Relaxed surfaces of Bi3InO6 (R-3)

Miller indices refer to the conventional cell with roughly a = 10.2 Å, c = 11.1 Å. A slab's termination, or an adsorbate's site, needn't be the most stable one. Unless it was free, the lattice is the bulk crystal's, which may come from another functional.

A (10-11) slab (12 Bi, 4 In and 24 O atoms), relaxed in r2SCAN with the first 15 atoms held:
40
Lattice="6.9557 0 0 -0.7112 6.9192 0 0 0 27.4586" pbc="T T F"
O 5.378 4.941 11.369
Bi 3.973 6.771 12.119
O 1.16 6.316 12.392
O 3.48 1.867 12.468
In 1.344 1.489 12.737
O 6.164 1.112 13.006
O 0.817 3.582 13.081
Bi 4.959 3.127 13.354
O 3.555 4.958 14.104
Bi 1.399 5.129 14.434
O 1.502 0.976 14.855
O 4.568 2.557 15.429
Bi 6.329 0.516 15.801
O 6.145 5.323 16.01
In 4.111 4.555 16.174
O 4.297 6.372 7.517
Bi 2.269 6.136 7.632
O 2.568 1.18 8.31
O 5.282 3.228 8.821
Bi 0.064 1.343 8.975
In 4.888 5.26 9.171
O -0.138 6.161 9.29
O 2.715 5.075 9.429
Bi 3.597 2.334 9.767
O 5.108 0.724 10.186
O 0.966 2.059 10.703
Bi 0.608 4.785 10.925
Bi 2.691 1.658 16.47
O 2.157 3.735 16.459
O 3.64 6.41 17.165
O 0.46 1.515 17.337
Bi 0.119 4.128 17.913
O 4.846 3.748 18.272
O 0.756 5.924 19.005
Bi 3.112 6.242 19.193
In 0.74 0.932 19.332
O 2.944 1.262 19.404
O 5.58 0.62 19.751
O 0.072 2.862 19.895
Bi 4.858 2.594 20.072
